Relaxed structures from a DFT study of cleavage through a sheet of Bi on Cu sites in the (111) plane of Cu (Fm-3m); 4.52 Bi per nm² or 1 per 4 primitive cells of the plane, neutral cell, cut between atomic planes 2.06 Å apart

They can include metastable forms, forms that only their symmetry keeps from distorting, and reference structures, such as a clean host or a free molecule. Many lattices were held, and may come from another functional. Learned potentials proposed many of the starting structures, and made any amorphous part.

A slab (1 Bi and 27 Cu atoms), relaxed in r2SCAN with the first 4 atoms held:
28
Lattice="5.0534 0 0 2.5267 4.3764 0 0 0 24.9" pbc="T T F"
Cu 1.264 0.729 12.439
Cu 3.791 0.729 12.439
Cu 2.527 2.917 12.439
Cu 5.054 2.917 12.439
Cu 1.264 0.729 6.289
Cu 3.791 0.728 6.291
Cu 2.527 2.917 6.291
Cu 5.055 2.917 6.291
Cu 2.527 1.458 8.333
Cu 5.054 1.458 8.333
Cu 3.791 3.647 8.333
Cu 6.317 3.646 8.333
Cu 1.264 2.189 10.385
Cu 3.791 2.188 10.384
Cu 2.526 4.375 10.385
Cu 5.055 4.375 10.385
Cu 2.522 1.456 14.493
Cu 5.059 1.456 14.493
Cu 6.317 3.646 14.516
Cu 3.791 3.652 14.493
Cu 3.791 2.188 16.518
Cu 0.015 0.008 16.56
Cu 2.513 0.008 16.56
Cu 1.264 2.171 16.56
Cu 3.791 0.729 18.564
Cu 2.527 2.917 18.564
Cu 5.054 2.917 18.564
Bi 1.264 0.729 19.631

A periodic cell of the crystal with a sheet of the guest (BiCu27), relaxed in r2SCAN with its height free:
{"group": "R-3m", "cell": {"a": 5.053, "c": 44.621}, "sites": [["Bi", "3a", 0, 0, 0], ["Cu", "6c", 0, 0, 0.1433], ["Cu", "6c", 0, 0, 0.2837], ["Cu", "6c", 0, 0, 0.4314], ["Cu", "9e", 0, 0.5, 0], ["Cu", "18h", 0.0008, 0.5004, 0.8563], ["Cu", "18h", 0.0017, 0.5008, 0.4305], ["Cu", "18h", 0.0081, 0.504, 0.2814]]}

A periodic cell of the crystal with a sheet of the guest (BiCu27), relaxed in r2SCAN with its height free:
{"group": "R3m", "cell": {"a": 5.053, "c": 47.522}, "sites": [["Bi", "3a", 0, 0, 0.9855], ["Cu", "3a", 0, 0, 0.1207], ["Cu", "3a", 0, 0, 0.2509], ["Cu", "3a", 0, 0, 0.411], ["Cu", "3a", 0, 0, 0.5408], ["Cu", "3a", 0, 0, 0.7005], ["Cu", "3a", 0, 0, 0.8309], ["Cu", "9b", 0.0004, 0.5002, 0.1211], ["Cu", "9b", 0.0008, 0.5004, 0.8311], ["Cu", "9b", 0.0009, 0.5005, 0.5411], ["Cu", "9b", 0.0019, 0.5009, 0.4111], ["Cu", "9b", 0.1669, 0.3339, 0.5844], ["Cu", "9b", 0.167, 0.334, 0.2939], ["Cu", "9b", 0.1682, 0.3364, 0.0349]]}
